Relaxed structures from a DFT study of an adlayer of C6H6 on Si-terminated hexagonal MoSi2(10-11)

They can include metastable forms and reference structures, such as a clean host or a free molecule. Learned potentials proposed many of the starting structures, and made any amorphous part.

A slab (C6H6Mo30Si70), relaxed in rev-vdW-DF2 with the first 45 atoms held:
112
Lattice="13.8718 0 0 -5.2924 12.8226 0 0 0 27.5" pbc="T T F"
Si 7.802 1.327 6.018
Si 2.546 1.763 6
Si 3.97 3.891 6.018
Si -1.287 4.328 6
Si 0.137 6.456 6.018
Si 8.752 6.892 6
Si -3.696 9.02 6.018
Si 4.919 9.457 6
Si 6.343 11.585 6.018
Si 1.086 12.021 6
Si 11.927 1.24 6.596
Si 8.094 3.804 6.596
Si 4.261 6.369 6.596
Si 0.429 8.933 6.596
Si -3.404 11.498 6.596
Si 5.538 2.025 7.139
Mo 0.258 2.458 7.148
Si 1.705 4.59 7.139
Mo 10.297 5.023 7.148
Si -2.128 7.154 7.139
Mo 6.464 7.587 7.148
Si 7.911 9.719 7.139
Mo 2.631 10.152 7.148
Si 4.079 12.283 7.139
Mo -1.202 12.716 7.148
Mo 9.633 1.958 7.717
Mo 5.8 4.523 7.717
Mo 1.968 7.087 7.717
Mo -1.865 9.652 7.717
Mo 8.174 12.216 7.717
Mo 7.054 0.176 8.287
Si 1.803 0.589 8.296
Mo 3.221 2.74 8.287
Si 11.842 3.153 8.296
Mo -0.612 5.305 8.287
Si 8.009 5.718 8.296
Mo 9.427 7.869 8.287
Si 4.176 8.282 8.296
Mo 5.594 10.434 8.287
Si 0.343 10.847 8.296
Si 11.172 0.112 8.839
Si 7.34 2.676 8.839
Si 3.507 5.241 8.839
Si -0.326 7.805 8.839
Si -4.159 10.37 8.839
Si 4.683 0.875 9.429
Si 13.305 1.325 9.375
Si 0.851 3.439 9.43
Si 9.472 3.89 9.375
Si 10.888 6.004 9.43
Si 5.639 6.455 9.375
Si 7.056 8.569 9.43
Si 1.807 9.018 9.375
Si 3.223 11.134 9.43
Si -2.027 11.583 9.375
Si 8.796 0.778 10.088
Si 4.963 3.342 10.09
Si 1.129 5.906 10.089
Si -2.705 8.47 10.089
Si 7.333 11.035 10.09
Mo 11.01 1.959 10.477
Mo 7.177 4.526 10.472
Mo 3.342 7.087 10.479
Mo -0.492 9.649 10.476
Mo -4.325 12.216 10.479
Si 2.402 1.547 10.595
Si -1.431 4.112 10.594
Si 8.606 6.675 10.598
Si 4.774 9.242 10.595
Si 0.941 11.804 10.592
Mo 6.531 1.48 11.179
Mo 2.7 4.044 11.178
Mo -1.135 6.609 11.176
Mo 8.902 9.173 11.176
Mo 5.067 11.74 11.183
Mo 0.071 2.211 11.613
Mo 10.108 4.774 11.614
Mo 6.275 7.339 11.613
Mo 2.442 9.906 11.612
Mo -1.389 12.467 11.611
Si 12.562 0.132 11.838
Si 8.727 2.695 11.842
Si 4.895 5.263 11.842
Si 1.061 7.827 11.839
Si -2.773 10.391 11.84
Si 4.203 2.111 12.242
Si 0.371 4.678 12.237
Si 10.408 7.241 12.237
Si 6.575 9.805 12.238
Si 2.734 12.374 12.242
Si 1.663 0.38 12.832
Si 10.255 0.993 12.825
Si 11.702 2.948 12.831
Si 6.414 3.546 12.821
Si 7.856 5.5 12.835
Si 2.581 6.119 12.834
Si 4.034 8.078 12.833
Si -1.254 8.684 12.833
Si 0.201 10.637 12.82
Si 8.788 11.247 12.836
H 1.341 11.324 15.588
H 3.553 12.46 15.641
C 7.928 0.228 15.702
C 1.392 12.412 15.673
H -0.754 12.663 15.718
C 5.509 0.339 15.757
C 7.998 1.618 15.835
C 5.578 1.727 15.891
H 8.969 2.117 15.86
C 6.823 2.366 15.935
H 4.661 2.315 15.967
H 6.875 3.449 16.056

A slab (C6H6Mo30Si70), relaxed in rev-vdW-DF2 with the first 45 atoms held:
112
Lattice="13.8718 0 0 -5.2924 12.8226 0 0 0 27.5" pbc="T T F"
Si 7.802 1.327 6.018
Si 2.546 1.763 6
Si 3.97 3.891 6.018
Si -1.287 4.328 6
Si 0.137 6.456 6.018
Si 8.752 6.892 6
Si -3.696 9.02 6.018
Si 4.919 9.457 6
Si 6.343 11.585 6.018
Si 1.086 12.021 6
Si 11.927 1.24 6.596
Si 8.094 3.804 6.596
Si 4.261 6.369 6.596
Si 0.429 8.933 6.596
Si -3.404 11.498 6.596
Si 5.538 2.025 7.139
Mo 0.258 2.458 7.148
Si 1.705 4.59 7.139
Mo 10.297 5.023 7.148
Si -2.128 7.154 7.139
Mo 6.464 7.587 7.148
Si 7.911 9.719 7.139
Mo 2.631 10.152 7.148
Si 4.079 12.283 7.139
Mo -1.202 12.716 7.148
Mo 9.633 1.958 7.717
Mo 5.8 4.523 7.717
Mo 1.968 7.087 7.717
Mo -1.865 9.652 7.717
Mo 8.174 12.216 7.717
Mo 7.054 0.176 8.287
Si 1.803 0.589 8.296
Mo 3.221 2.74 8.287
Si 11.842 3.153 8.296
Mo -0.612 5.305 8.287
Si 8.009 5.718 8.296
Mo 9.427 7.869 8.287
Si 4.176 8.282 8.296
Mo 5.594 10.434 8.287
Si 0.343 10.847 8.296
Si 11.172 0.112 8.839
Si 7.34 2.676 8.839
Si 3.507 5.241 8.839
Si -0.326 7.805 8.839
Si -4.159 10.37 8.839
Si 4.683 0.875 9.43
Si 13.305 1.325 9.376
Si 0.85 3.44 9.43
Si 9.472 3.89 9.374
Si 10.889 6.005 9.429
Si 5.639 6.454 9.376
Si 7.056 8.568 9.43
Si 1.807 9.019 9.374
Si 3.223 11.133 9.43
Si -2.027 11.584 9.374
Si 8.794 0.776 10.089
Si 4.961 3.342 10.089
Si 1.127 5.907 10.09
Si -2.702 8.472 10.089
Si 7.336 11.036 10.089
Mo 11.007 1.956 10.477
Mo 7.174 4.523 10.479
Mo 3.34 7.086 10.479
Mo -0.487 9.657 10.468
Mo -4.323 12.215 10.48
Si 2.401 1.548 10.594
Si -1.433 4.113 10.595
Si 8.607 6.676 10.592
Si 4.774 9.24 10.594
Si 0.941 11.805 10.598
Mo 6.53 1.48 11.175
Mo 2.696 4.045 11.177
Mo -1.139 6.612 11.185
Mo 8.906 9.172 11.176
Mo 5.071 11.737 11.176
Mo 0.07 2.211 11.613
Mo 10.108 4.774 11.607
Mo 6.276 7.339 11.614
Mo 2.443 9.905 11.612
Mo -1.39 12.468 11.612
Si 12.56 0.132 11.842
Si 8.726 2.697 11.839
Si 4.892 5.262 11.841
Si 1.06 7.827 11.84
Si -2.768 10.39 11.847
Si 4.203 2.113 12.236
Si 0.369 4.678 12.24
Si 10.406 7.242 12.243
Si 6.577 9.806 12.236
Si 2.743 12.37 12.237
Si 1.661 0.383 12.832
Si 10.244 0.987 12.832
Si 11.698 2.942 12.824
Si 6.415 3.553 12.834
Si 7.87 5.509 12.829
Si 2.58 6.12 12.834
Si 4.035 8.076 12.831
Si -1.25 8.682 12.817
Si 0.191 10.629 12.835
Si 8.789 11.244 12.835
H 10.231 5.062 15.418
H -1.263 4.348 15.521
C -1.52 5.404 15.633
C 11.016 5.804 15.582
C 10.684 7.154 15.723
H 9.638 7.467 15.686
C -0.512 6.352 15.827
H 0.534 6.04 15.863
C -2.18 8.102 15.921
C -0.842 7.701 15.973
H -2.438 9.158 16.034
H -0.055 8.443 16.121

A slab (C6H6Mo30Si70), relaxed in rev-vdW-DF2 with the first 45 atoms held:
112
Lattice="13.8718 0 0 -5.2924 12.8226 0 0 0 27.5" pbc="T T F"
Si 7.802 1.327 6.018
Si 2.546 1.763 6
Si 3.97 3.891 6.018
Si -1.287 4.328 6
Si 0.137 6.456 6.018
Si 8.752 6.892 6
Si -3.696 9.02 6.018
Si 4.919 9.457 6
Si 6.343 11.585 6.018
Si 1.086 12.021 6
Si 11.927 1.24 6.596
Si 8.094 3.804 6.596
Si 4.261 6.369 6.596
Si 0.429 8.933 6.596
Si -3.404 11.498 6.596
Si 5.538 2.025 7.139
Mo 0.258 2.458 7.148
Si 1.705 4.59 7.139
Mo 10.297 5.023 7.148
Si -2.128 7.154 7.139
Mo 6.464 7.587 7.148
Si 7.911 9.719 7.139
Mo 2.631 10.152 7.148
Si 4.079 12.283 7.139
Mo -1.202 12.716 7.148
Mo 9.633 1.958 7.717
Mo 5.8 4.523 7.717
Mo 1.968 7.087 7.717
Mo -1.865 9.652 7.717
Mo 8.174 12.216 7.717
Mo 7.054 0.176 8.287
Si 1.803 0.589 8.296
Mo 3.221 2.74 8.287
Si 11.842 3.153 8.296
Mo -0.612 5.305 8.287
Si 8.009 5.718 8.296
Mo 9.427 7.869 8.287
Si 4.176 8.282 8.296
Mo 5.594 10.434 8.287
Si 0.343 10.847 8.296
Si 11.172 0.112 8.839
Si 7.34 2.676 8.839
Si 3.507 5.241 8.839
Si -0.326 7.805 8.839
Si -4.159 10.37 8.839
Si 4.683 0.875 9.43
Si 13.305 1.325 9.374
Si 0.85 3.44 9.43
Si 9.472 3.889 9.375
Si 10.889 6.004 9.429
Si 5.64 6.454 9.375
Si 7.057 8.568 9.429
Si 1.806 9.019 9.375
Si 3.223 11.133 9.43
Si -2.027 11.584 9.375
Si 8.793 0.776 10.09
Si 4.959 3.342 10.09
Si 1.131 5.906 10.089
Si -2.703 8.47 10.09
Si 7.335 11.035 10.089
Mo 11.006 1.956 10.475
Mo 7.174 4.522 10.479
Mo 3.345 7.088 10.475
Mo -0.489 9.653 10.475
Mo -4.324 12.216 10.479
Si 2.4 1.548 10.595
Si -1.432 4.11 10.591
Si 8.609 6.676 10.595
Si 4.775 9.241 10.594
Si 0.941 11.804 10.597
Mo 6.528 1.48 11.177
Mo 2.693 4.047 11.185
Mo -1.134 6.607 11.177
Mo 8.905 9.173 11.177
Mo 5.071 11.738 11.176
Mo 0.068 2.212 11.61
Mo 10.11 4.774 11.612
Mo 6.278 7.34 11.613
Mo 2.442 9.903 11.614
Mo -1.391 12.468 11.614
Si 12.559 0.134 11.839
Si 8.726 2.697 11.841
Si 4.897 5.261 11.837
Si 1.061 7.824 11.844
Si -2.772 10.393 11.841
Si 4.201 2.112 12.24
Si 0.358 4.679 12.246
Si 10.411 7.24 12.241
Si 6.577 9.808 12.238
Si 2.743 12.37 12.237
Si 1.66 0.385 12.833
Si 10.246 0.991 12.833
Si 11.702 2.945 12.819
Si 6.416 3.553 12.836
Si 7.869 5.509 12.832
Si 2.59 6.122 12.82
Si 4.035 8.076 12.831
Si -1.253 8.676 12.825
Si 0.194 10.631 12.835
Si 8.788 11.248 12.833
H -0.613 3.331 15.605
H 1.526 4.6 15.641
C -0.628 4.42 15.685
C 0.574 5.134 15.705
H 11.087 4.542 15.752
C -1.847 5.098 15.775
C 0.559 6.526 15.826
H 1.497 7.084 15.847
C -1.861 6.489 15.892
C -0.659 7.202 15.921
H -2.813 7.021 15.966
H -0.671 8.288 16.028

A slab (C6H6Mo30Si70), relaxed in rev-vdW-DF2 with the first 45 atoms held:
112
Lattice="13.8718 0 0 -5.2924 12.8226 0 0 0 27.5" pbc="T T F"
Si 7.802 1.327 6.018
Si 2.546 1.763 6
Si 3.97 3.891 6.018
Si -1.287 4.328 6
Si 0.137 6.456 6.018
Si 8.752 6.892 6
Si -3.696 9.02 6.018
Si 4.919 9.457 6
Si 6.343 11.585 6.018
Si 1.086 12.021 6
Si 11.927 1.24 6.596
Si 8.094 3.804 6.596
Si 4.261 6.369 6.596
Si 0.429 8.933 6.596
Si -3.404 11.498 6.596
Si 5.538 2.025 7.139
Mo 0.258 2.458 7.148
Si 1.705 4.59 7.139
Mo 10.297 5.023 7.148
Si -2.128 7.154 7.139
Mo 6.464 7.587 7.148
Si 7.911 9.719 7.139
Mo 2.631 10.152 7.148
Si 4.079 12.283 7.139
Mo -1.202 12.716 7.148
Mo 9.633 1.958 7.717
Mo 5.8 4.523 7.717
Mo 1.968 7.087 7.717
Mo -1.865 9.652 7.717
Mo 8.174 12.216 7.717
Mo 7.054 0.176 8.287
Si 1.803 0.589 8.296
Mo 3.221 2.74 8.287
Si 11.842 3.153 8.296
Mo -0.612 5.305 8.287
Si 8.009 5.718 8.296
Mo 9.427 7.869 8.287
Si 4.176 8.282 8.296
Mo 5.594 10.434 8.287
Si 0.343 10.847 8.296
Si 11.172 0.112 8.839
Si 7.34 2.676 8.839
Si 3.507 5.241 8.839
Si -0.326 7.805 8.839
Si -4.159 10.37 8.839
Si 4.684 0.874 9.43
Si 13.305 1.325 9.374
Si 0.849 3.439 9.43
Si 9.472 3.891 9.375
Si 10.889 6.004 9.43
Si 5.639 6.454 9.375
Si 7.056 8.569 9.43
Si 1.806 9.019 9.374
Si 3.222 11.133 9.429
Si -2.026 11.583 9.376
Si 8.796 0.778 10.09
Si 4.962 3.342 10.089
Si 1.127 5.905 10.09
Si -2.706 8.471 10.09
Si 7.336 11.036 10.089
Mo 11.011 1.962 10.471
Mo 7.175 4.522 10.479
Mo 3.341 7.085 10.476
Mo -0.492 9.651 10.479
Mo -4.322 12.216 10.477
Si 2.402 1.547 10.594
Si -1.433 4.111 10.598
Si 8.607 6.677 10.595
Si 4.773 9.239 10.592
Si 0.943 11.805 10.595
Mo 6.533 1.48 11.178
Mo 2.697 4.044 11.176
Mo -1.137 6.609 11.176
Mo 8.9 9.176 11.183
Mo 5.07 11.738 11.178
Mo 0.069 2.21 11.613
Mo 10.108 4.775 11.613
Mo 6.275 7.341 11.612
Mo 2.443 9.902 11.61
Mo -1.388 12.469 11.614
Si 12.559 0.131 11.844
Si 8.729 2.698 11.843
Si 4.893 5.263 11.84
Si 1.06 7.826 11.84
Si -2.77 10.391 11.839
Si 4.204 2.114 12.237
Si 0.369 4.676 12.237
Si 10.408 7.241 12.239
Si 6.567 9.809 12.241
Si 2.745 12.369 12.242
Si 1.663 0.384 12.83
Si 10.248 0.979 12.819
Si 11.688 2.934 12.836
Si 6.414 3.554 12.833
Si 7.867 5.514 12.832
Si 2.579 6.119 12.832
Si 4.035 8.072 12.821
Si -1.251 8.683 12.835
Si 0.205 10.638 12.832
Si 8.792 11.254 12.827
H 5.41 8.883 15.595
H 3.096 9.797 15.667
C 5.25 9.961 15.672
H 7.362 10.422 15.697
C 3.951 10.473 15.723
C 6.347 10.826 15.728
C 3.75 11.849 15.842
C 6.147 12.203 15.842
H 12.296 0.057 15.882
H 2.735 12.251 15.892
C 4.847 12.713 15.906
H 9.982 0.965 16.017

A slab (C6H6Mo30Si70), relaxed in rev-vdW-DF2 with the first 45 atoms held:
112
Lattice="13.8718 0 0 -5.2924 12.8226 0 0 0 27.5" pbc="T T F"
Si 7.802 1.327 6.018
Si 2.546 1.763 6
Si 3.97 3.891 6.018
Si -1.287 4.328 6
Si 0.137 6.456 6.018
Si 8.752 6.892 6
Si -3.696 9.02 6.018
Si 4.919 9.457 6
Si 6.343 11.585 6.018
Si 1.086 12.021 6
Si 11.927 1.24 6.596
Si 8.094 3.804 6.596
Si 4.261 6.369 6.596
Si 0.429 8.933 6.596
Si -3.404 11.498 6.596
Si 5.538 2.025 7.139
Mo 0.258 2.458 7.148
Si 1.705 4.59 7.139
Mo 10.297 5.023 7.148
Si -2.128 7.154 7.139
Mo 6.464 7.587 7.148
Si 7.911 9.719 7.139
Mo 2.631 10.152 7.148
Si 4.079 12.283 7.139
Mo -1.202 12.716 7.148
Mo 9.633 1.958 7.717
Mo 5.8 4.523 7.717
Mo 1.968 7.087 7.717
Mo -1.865 9.652 7.717
Mo 8.174 12.216 7.717
Mo 7.054 0.176 8.287
Si 1.803 0.589 8.296
Mo 3.221 2.74 8.287
Si 11.842 3.153 8.296
Mo -0.612 5.305 8.287
Si 8.009 5.718 8.296
Mo 9.427 7.869 8.287
Si 4.176 8.282 8.296
Mo 5.594 10.434 8.287
Si 0.343 10.847 8.296
Si 11.172 0.112 8.839
Si 7.34 2.676 8.839
Si 3.507 5.241 8.839
Si -0.326 7.805 8.839
Si -4.159 10.37 8.839
Si 4.682 0.875 9.43
Si 13.304 1.326 9.375
Si 0.85 3.439 9.43
Si 9.472 3.89 9.374
Si 10.889 6.005 9.43
Si 5.639 6.454 9.375
Si 7.056 8.569 9.429
Si 1.807 9.019 9.375
Si 3.224 11.133 9.43
Si -2.026 11.583 9.374
Si 8.795 0.777 10.089
Si 4.96 3.341 10.089
Si 1.127 5.906 10.09
Si -2.703 8.471 10.089
Si 7.336 11.036 10.09
Mo 11.008 1.957 10.479
Mo 7.173 4.52 10.476
Mo 3.341 7.087 10.479
Mo -0.489 9.652 10.477
Mo -4.321 12.219 10.472
Si 2.4 1.546 10.598
Si -1.432 4.113 10.595
Si 8.606 6.675 10.592
Si 4.776 9.24 10.595
Si 0.942 11.806 10.594
Mo 6.53 1.48 11.176
Mo 2.696 4.044 11.176
Mo -1.139 6.612 11.184
Mo 8.904 9.172 11.177
Mo 5.073 11.738 11.178
Mo 0.069 2.21 11.613
Mo 10.107 4.776 11.611
Mo 6.277 7.338 11.611
Mo 2.445 9.905 11.614
Mo -1.391 12.468 11.614
Si 12.561 0.134 11.842
Si 8.726 2.698 11.839
Si 4.893 5.262 11.841
Si 1.064 7.826 11.838
Si -2.773 10.389 11.844
Si 4.203 2.112 12.237
Si 0.369 4.676 12.239
Si 10.399 7.245 12.244
Si 6.578 9.805 12.241
Si 2.744 12.372 12.238
Si 1.651 0.371 12.836
Si 10.247 0.99 12.834
Si 11.7 2.949 12.833
Si 6.412 3.555 12.832
Si 7.869 5.508 12.82
Si 2.583 6.118 12.836
Si 4.037 8.074 12.832
Si -1.246 8.688 12.825
Si 0.204 10.642 12.83
Si 8.788 11.238 12.822
H 9.336 6.144 15.608
H 7.058 7.145 15.72
C 9.217 7.228 15.68
H -2.527 7.61 15.661
C 10.346 8.052 15.709
C 7.94 7.788 15.752
C -3.672 9.436 15.819
H -2.791 10.081 15.838
C 7.792 9.171 15.866
H 6.794 9.611 15.932
C 8.922 9.995 15.904
H 8.806 11.075 16.012

A slab (C12H12Mo30Si70), relaxed in rev-vdW-DF2 with the first 45 atoms held:
124
Lattice="13.8718 0 0 -5.2924 12.8226 0 0 0 27.5" pbc="T T F"
Si 7.802 1.327 6.018
Si 2.546 1.763 6
Si 3.97 3.891 6.018
Si -1.287 4.328 6
Si 0.137 6.456 6.018
Si 8.752 6.892 6
Si -3.696 9.02 6.018
Si 4.919 9.457 6
Si 6.343 11.585 6.018
Si 1.086 12.021 6
Si 11.927 1.24 6.596
Si 8.094 3.804 6.596
Si 4.261 6.369 6.596
Si 0.429 8.933 6.596
Si -3.404 11.498 6.596
Si 5.538 2.025 7.139
Mo 0.258 2.458 7.148
Si 1.705 4.59 7.139
Mo 10.297 5.023 7.148
Si -2.128 7.154 7.139
Mo 6.464 7.587 7.148
Si 7.911 9.719 7.139
Mo 2.631 10.152 7.148
Si 4.079 12.283 7.139
Mo -1.202 12.716 7.148
Mo 9.633 1.958 7.717
Mo 5.8 4.523 7.717
Mo 1.968 7.087 7.717
Mo -1.865 9.652 7.717
Mo 8.174 12.216 7.717
Mo 7.054 0.176 8.287
Si 1.803 0.589 8.296
Mo 3.221 2.74 8.287
Si 11.842 3.153 8.296
Mo -0.612 5.305 8.287
Si 8.009 5.718 8.296
Mo 9.427 7.869 8.287
Si 4.176 8.282 8.296
Mo 5.594 10.434 8.287
Si 0.343 10.847 8.296
Si 11.172 0.112 8.839
Si 7.34 2.676 8.839
Si 3.507 5.241 8.839
Si -0.326 7.805 8.839
Si -4.159 10.37 8.839
Si 4.682 0.875 9.429
Si 13.305 1.327 9.374
Si 0.851 3.44 9.43
Si 9.473 3.889 9.375
Si 10.888 6.005 9.43
Si 5.638 6.455 9.374
Si 7.055 8.569 9.429
Si 1.807 9.018 9.375
Si 3.224 11.134 9.431
Si -2.026 11.583 9.374
Si 8.797 0.778 10.088
Si 4.962 3.341 10.091
Si 1.128 5.907 10.09
Si -2.706 8.471 10.09
Si 7.335 11.037 10.091
Mo 11.011 1.959 10.478
Mo 7.177 4.524 10.472
Mo 3.342 7.087 10.481
Mo -0.492 9.65 10.477
Mo -4.32 12.222 10.47
Si 2.402 1.546 10.598
Si -1.431 4.113 10.594
Si 8.606 6.676 10.596
Si 4.775 9.242 10.594
Si 0.941 11.804 10.591
Mo 6.532 1.479 11.178
Mo 2.699 4.044 11.177
Mo -1.138 6.61 11.18
Mo 8.9 9.175 11.18
Mo 5.07 11.74 11.186
Mo 0.071 2.212 11.614
Mo 10.107 4.776 11.613
Mo 6.275 7.338 11.609
Mo 2.443 9.906 11.612
Mo -1.39 12.467 11.611
Si 12.566 0.132 11.842
Si 8.726 2.696 11.845
Si 4.894 5.264 11.843
Si 1.06 7.828 11.841
Si -2.774 10.39 11.845
Si 4.202 2.11 12.242
Si 0.371 4.678 12.238
Si 10.403 7.243 12.24
Si 6.575 9.804 12.244
Si 2.734 12.373 12.242
Si 1.651 0.369 12.836
Si 10.256 0.992 12.825
Si 11.701 2.951 12.832
Si 6.41 3.547 12.821
Si 7.857 5.499 12.826
Si 2.581 6.118 12.836
Si 4.038 8.077 12.833
Si -1.254 8.688 12.832
Si 0.204 10.639 12.82
Si 8.79 11.24 12.819
H 9.011 6.582 15.59
H 6.655 7.38 15.595
H 1.514 11.295 15.59
C 8.034 0.247 15.716
C 8.796 7.649 15.683
C 7.474 8.096 15.696
C 1.524 12.383 15.681
H 3.681 12.515 15.652
H -0.63 12.554 15.719
C 5.614 0.267 15.764
C 8.051 1.637 15.847
H -2.989 8.214 15.776
C 9.848 8.564 15.788
C 7.199 9.459 15.825
H 6.164 9.808 15.842
C 5.63 1.655 15.897
H 9.002 2.173 15.871
C 6.848 2.341 15.943
C 9.574 9.927 15.912
C 8.25 10.375 15.935
H 4.69 2.208 15.968
H -3.477 10.645 15.986
H 8.036 11.441 16.041
H 6.86 3.426 16.06

A slab (C12H12Mo30Si70), relaxed in rev-vdW-DF2 with the first 45 atoms held:
124
Lattice="13.8718 0 0 -5.2924 12.8226 0 0 0 27.5" pbc="T T F"
Si 7.802 1.327 6.018
Si 2.546 1.763 6
Si 3.97 3.891 6.018
Si -1.287 4.328 6
Si 0.137 6.456 6.018
Si 8.752 6.892 6
Si -3.696 9.02 6.018
Si 4.919 9.457 6
Si 6.343 11.585 6.018
Si 1.086 12.021 6
Si 11.927 1.24 6.596
Si 8.094 3.804 6.596
Si 4.261 6.369 6.596
Si 0.429 8.933 6.596
Si -3.404 11.498 6.596
Si 5.538 2.025 7.139
Mo 0.258 2.458 7.148
Si 1.705 4.59 7.139
Mo 10.297 5.023 7.148
Si -2.128 7.154 7.139
Mo 6.464 7.587 7.148
Si 7.911 9.719 7.139
Mo 2.631 10.152 7.148
Si 4.079 12.283 7.139
Mo -1.202 12.716 7.148
Mo 9.633 1.958 7.717
Mo 5.8 4.523 7.717
Mo 1.968 7.087 7.717
Mo -1.865 9.652 7.717
Mo 8.174 12.216 7.717
Mo 7.054 0.176 8.287
Si 1.803 0.589 8.296
Mo 3.221 2.74 8.287
Si 11.842 3.153 8.296
Mo -0.612 5.305 8.287
Si 8.009 5.718 8.296
Mo 9.427 7.869 8.287
Si 4.176 8.282 8.296
Mo 5.594 10.434 8.287
Si 0.343 10.847 8.296
Si 11.172 0.112 8.839
Si 7.34 2.676 8.839
Si 3.507 5.241 8.839
Si -0.326 7.805 8.839
Si -4.159 10.37 8.839
Si 4.684 0.875 9.429
Si 13.304 1.325 9.376
Si 0.85 3.439 9.43
Si 9.474 3.889 9.374
Si 10.888 6.005 9.429
Si 5.638 6.455 9.376
Si 7.056 8.568 9.429
Si 1.807 9.019 9.375
Si 3.223 11.133 9.43
Si -2.027 11.584 9.373
Si 8.792 0.777 10.091
Si 4.963 3.343 10.09
Si 1.129 5.907 10.091
Si -2.701 8.472 10.084
Si 7.334 11.036 10.089
Mo 11.006 1.957 10.481
Mo 7.178 4.528 10.47
Mo 3.342 7.086 10.482
Mo -0.488 9.651 10.472
Mo -4.325 12.216 10.48
Si 2.401 1.546 10.591
Si -1.432 4.112 10.594
Si 8.607 6.675 10.597
Si 4.776 9.24 10.595
Si 0.941 11.805 10.598
Mo 6.527 1.482 11.184
Mo 2.698 4.042 11.176
Mo -1.135 6.609 11.176
Mo 8.904 9.173 11.168
Mo 5.071 11.739 11.178
Mo 0.069 2.21 11.615
Mo 10.108 4.778 11.609
Mo 6.277 7.338 11.614
Mo 2.444 9.905 11.613
Mo -1.392 12.464 11.607
Si 12.559 0.132 11.841
Si 8.726 2.7 11.84
Si 4.895 5.26 11.849
Si 1.06 7.829 11.844
Si -2.773 10.386 11.843
Si 4.198 2.112 12.242
Si 0.368 4.678 12.24
Si 10.413 7.248 12.239
Si 6.581 9.805 12.237
Si 2.743 12.371 12.24
Si 1.661 0.377 12.827
Si 10.245 0.993 12.837
Si 11.701 2.951 12.832
Si 6.412 3.553 12.82
Si 7.862 5.492 12.832
Si 2.581 6.113 12.836
Si 4.035 8.075 12.832
Si -1.255 8.68 12.823
Si 0.198 10.621 12.83
Si 8.79 11.236 12.832
H 10.662 5.667 15.246
H 8.869 7.397 15.152
H -1.167 12.568 15.308
C 4.748 0.615 15.533
C 10.88 6.697 15.54
C 9.877 7.669 15.476
H 1.295 12.306 15.537
H 3.079 1.99 15.564
C 6.13 0.469 15.654
C 4.161 1.877 15.665
C 10.159 8.99 15.839
H 9.376 9.749 15.787
C 6.93 1.584 15.917
C 4.96 2.992 15.93
H 8.013 1.473 16.002
H 4.505 3.98 16.028
H -0.921 6.289 16
C -1.707 7.046 15.961
C 6.345 2.845 16.057
H 6.969 3.717 16.258
C -1.426 8.366 16.323
C -2.43 9.337 16.263
H -2.208 10.369 16.543
H -0.42 8.642 16.643

A slab (C12H12Mo30Si70), relaxed in rev-vdW-DF2 with the first 45 atoms held:
124
Lattice="13.8718 0 0 -5.2924 12.8226 0 0 0 27.5" pbc="T T F"
Si 7.802 1.327 6.018
Si 2.546 1.763 6
Si 3.97 3.891 6.018
Si -1.287 4.328 6
Si 0.137 6.456 6.018
Si 8.752 6.892 6
Si -3.696 9.02 6.018
Si 4.919 9.457 6
Si 6.343 11.585 6.018
Si 1.086 12.021 6
Si 11.927 1.24 6.596
Si 8.094 3.804 6.596
Si 4.261 6.369 6.596
Si 0.429 8.933 6.596
Si -3.404 11.498 6.596
Si 5.538 2.025 7.139
Mo 0.258 2.458 7.148
Si 1.705 4.59 7.139
Mo 10.297 5.023 7.148
Si -2.128 7.154 7.139
Mo 6.464 7.587 7.148
Si 7.911 9.719 7.139
Mo 2.631 10.152 7.148
Si 4.079 12.283 7.139
Mo -1.202 12.716 7.148
Mo 9.633 1.958 7.717
Mo 5.8 4.523 7.717
Mo 1.968 7.087 7.717
Mo -1.865 9.652 7.717
Mo 8.174 12.216 7.717
Mo 7.054 0.176 8.287
Si 1.803 0.589 8.296
Mo 3.221 2.74 8.287
Si 11.842 3.153 8.296
Mo -0.612 5.305 8.287
Si 8.009 5.718 8.296
Mo 9.427 7.869 8.287
Si 4.176 8.282 8.296
Mo 5.594 10.434 8.287
Si 0.343 10.847 8.296
Si 11.172 0.112 8.839
Si 7.34 2.676 8.839
Si 3.507 5.241 8.839
Si -0.326 7.805 8.839
Si -4.159 10.37 8.839
Si 4.683 0.875 9.43
Si 13.305 1.326 9.375
Si 0.85 3.439 9.43
Si 9.473 3.89 9.374
Si 10.888 6.005 9.43
Si 5.639 6.455 9.375
Si 7.057 8.569 9.43
Si 1.808 9.019 9.374
Si 3.223 11.134 9.43
Si -2.027 11.583 9.375
Si 8.796 0.777 10.089
Si 4.962 3.341 10.091
Si 1.128 5.906 10.089
Si -2.704 8.47 10.09
Si 7.334 11.035 10.091
Mo 11.01 1.959 10.477
Mo 7.176 4.524 10.472
Mo 3.342 7.086 10.481
Mo -0.489 9.651 10.472
Mo -4.324 12.217 10.477
Si 2.402 1.546 10.596
Si -1.431 4.113 10.594
Si 8.607 6.675 10.595
Si 4.775 9.241 10.595
Si 0.941 11.804 10.593
Mo 6.531 1.478 11.178
Mo 2.697 4.043 11.178
Mo -1.138 6.61 11.181
Mo 8.905 9.172 11.177
Mo 5.068 11.739 11.184
Mo 0.071 2.211 11.614
Mo 10.106 4.775 11.612
Mo 6.276 7.339 11.614
Mo 2.442 9.906 11.611
Mo -1.39 12.465 11.614
Si 12.561 0.134 11.838
Si 8.726 2.696 11.842
Si 4.893 5.264 11.843
Si 1.064 7.825 11.836
Si -2.773 10.389 11.845
Si 4.203 2.11 12.241
Si 0.369 4.677 12.24
Si 10.403 7.241 12.245
Si 6.577 9.803 12.243
Si 2.735 12.373 12.245
Si 1.658 0.376 12.835
Si 10.254 0.991 12.824
Si 11.701 2.949 12.833
Si 6.41 3.549 12.823
Si 7.86 5.498 12.824
Si 2.581 6.118 12.836
Si 4.036 8.077 12.834
Si -1.247 8.679 12.819
Si 0.198 10.632 12.821
Si 8.784 11.246 12.829
H 9.532 5.897 15.573
H 7.518 7.364 15.579
H 1.498 11.191 15.598
C 8.102 0.078 15.745
C 5.685 0.221 15.744
C 9.643 6.978 15.684
C 8.513 7.8 15.691
C 1.559 12.277 15.687
H 3.72 12.299 15.7
H -0.584 12.557 15.682
H -2.074 6.891 15.813
C -2.955 7.536 15.821
C 8.66 9.181 15.83
H 7.778 9.826 15.833
C 8.186 1.467 15.874
C 5.769 1.608 15.872
H 9.163 1.952 15.921
H 4.857 2.208 15.919
C 7.019 2.23 15.941
C -2.811 8.918 15.967
C -3.939 9.741 15.969
H 7.083 3.314 16.051
H -1.816 9.354 16.077
H -3.827 10.821 16.078
